Relaxed structures: Immm CsS(101) on F-43m CdS(110)

2 cells of CsS(101) on 3 of CdS(110), with [010] along [1-1-2]; the film is strained by −1.1% and −2.1% in the plane and +2.0% along its normal. The learned potential PET-MAD placed the film on the substrate, for up to three pairs of terminations. DFT then relaxed up to 6 Å on each side of the interface, with the rest of the substrate held and the rest of the film rigid, and the same atoms of each slab alone.

The interface (33 Cd, 20 Cs and 53 S atoms), relaxed in r2SCAN+rVV10:
106
Lattice="4.1451 5.862 0 -8.2902 5.862 0 0 0 56" pbc="T T F"
S -2.065 1.59 6.55
S -6.21 7.452 6.55
S -2.065 7.452 6.55
Cd 0.007 0.443 7.199
Cd -4.138 6.305 7.199
Cd 0.007 6.305 7.199
Cd -2.067 2.965 8.647
Cd 2.078 2.965 8.647
Cd -2.067 8.827 8.647
S -4.14 4.418 8.816
S 0.005 4.418 8.816
S -4.14 10.28 8.816
S -2.069 1.511 10.788
S -6.214 7.373 10.788
S -2.069 7.373 10.788
Cd 0.003 0.048 10.882
Cd -4.142 5.91 10.882
Cd 0.003 5.91 10.882
Cd -2.072 2.931 12.892
Cd 2.072 2.931 12.892
S -4.145 4.396 12.892
S 0 4.397 12.892
Cd -2.072 8.793 12.892
S -4.145 10.258 12.892
Cd 0 0 14.964
S -2.073 1.466 14.964
Cd -4.145 5.862 14.964
Cd 0 5.862 14.964
S -6.218 7.327 14.964
S -2.073 7.328 14.964
Cd -2.072 2.931 17.037
Cd 2.072 2.931 17.037
S -4.145 4.396 17.037
S 0 4.397 17.037
Cd -2.072 8.793 17.037
S -4.145 10.258 17.037
Cd 0 0 19.11
S -2.073 1.466 19.11
Cd -4.145 5.862 19.11
Cd 0 5.862 19.11
S -6.218 7.327 19.11
S -2.073 7.328 19.11
Cd -2.072 2.931 21.182
Cd 2.072 2.931 21.182
S -4.145 4.396 21.182
S 0 4.397 21.182
Cd -2.072 8.793 21.182
S -4.145 10.258 21.182
Cd 0.007 0.04 23.233
Cd -4.112 5.851 23.224
S -6.186 7.328 23.221
Cd -0.041 5.867 23.26
S 2.048 7.32 23.256
S -2.083 7.371 23.269
Cd 2.009 3.105 25.171
S -4.033 4.352 25.311
S -0.127 4.419 25.338
Cd -2.054 8.898 25.321
S -4.138 10.33 25.313
Cd -2 2.687 25.489
Cd -4.141 6.455 26.643
S -6.228 7.54 27.208
Cd -8.112 5.923 27.409
Cd -0.172 5.911 27.408
S -2.114 7.547 27.446
S 2.078 7.147 27.567
Cs -4.093 3.724 29.04
Cs 2.143 3.736 29.728
S -0.895 4.942 29.733
S -3.165 10.787 29.721
S -5.916 6.237 30.54
S 0.185 6.426 30.761
Cs -0.866 1.58 31.196
Cs -2.949 7.414 31.165
Cs -6.562 5.022 33.577
Cs -0.35 5.02 33.69
S -0.174 1.8 34.618
S -3.464 5.949 34.621
S 2.753 5.949 34.621
S -2.247 7.662 34.618
Cs -3.269 2.705 35.862
Cs -5.342 8.568 35.862
Cs -0.368 0.649 37.91
Cs -2.441 6.511 37.91
S -2.248 3.266 39.15
S -4.32 9.128 39.15
S -5.538 7.415 39.152
S 0.68 7.415 39.152
Cs -5.343 4.172 40.393
Cs 0.875 4.172 40.393
Cs -2.442 2.115 42.441
Cs -4.514 7.977 42.441
S 0.679 3.019 43.683
S -4.321 4.732 43.681
S 1.896 4.732 43.681
S -1.394 8.881 43.683
Cs -7.413 5.633 44.945
Cs -1.196 5.633 44.945
Cs -4.518 3.582 46.97
Cs 1.7 3.582 46.97
S -1.406 4.484 48.227
S -6.405 6.208 48.23
S -0.187 6.208 48.23
S -3.478 10.346 48.227
Cs -1.171 1.222 49.424
Cs -3.244 7.084 49.424

The strained slab of Immm CsS(101) alone (20 Cs and 20 S atoms), relaxed in r2SCAN+rVV10:
40
Lattice="4.1451 5.862 0 -8.2902 5.862 0 0 0 33.6" pbc="T T F"
Cs -4.589 3.583 6.533
Cs 1.63 3.59 6.533
S -1.422 4.446 7.739
S -6.42 6.174 7.721
S -0.208 6.176 7.718
S -3.497 10.312 7.734
Cs -1.224 1.214 8.978
Cs -3.299 7.076 8.983
Cs -6.598 5.032 11
Cs -0.38 5.037 11.001
S -0.189 1.784 12.262
S -3.479 5.933 12.264
S 2.739 5.933 12.264
S -2.261 7.646 12.262
Cs -3.284 2.69 13.505
Cs -5.356 8.552 13.505
Cs -0.383 0.633 15.553
Cs -2.455 6.495 15.553
S -2.262 3.25 16.793
S -5.552 7.399 16.795
S 0.665 7.399 16.795
S -4.335 9.112 16.793
Cs -5.357 4.156 18.037
Cs 0.86 4.156 18.037
Cs -2.456 2.099 20.084
Cs -4.529 7.961 20.084
S 0.664 3.003 21.326
S -4.336 4.716 21.324
S 1.882 4.716 21.324
S -1.408 8.865 21.326
Cs -7.428 5.617 22.589
Cs -1.21 5.618 22.589
Cs -4.532 3.566 24.614
Cs 1.685 3.566 24.614
S -1.42 4.468 25.87
S -6.419 6.192 25.873
S -0.202 6.192 25.873
S -3.493 10.33 25.87
Cs -1.186 1.206 27.067
Cs -3.259 7.069 27.067
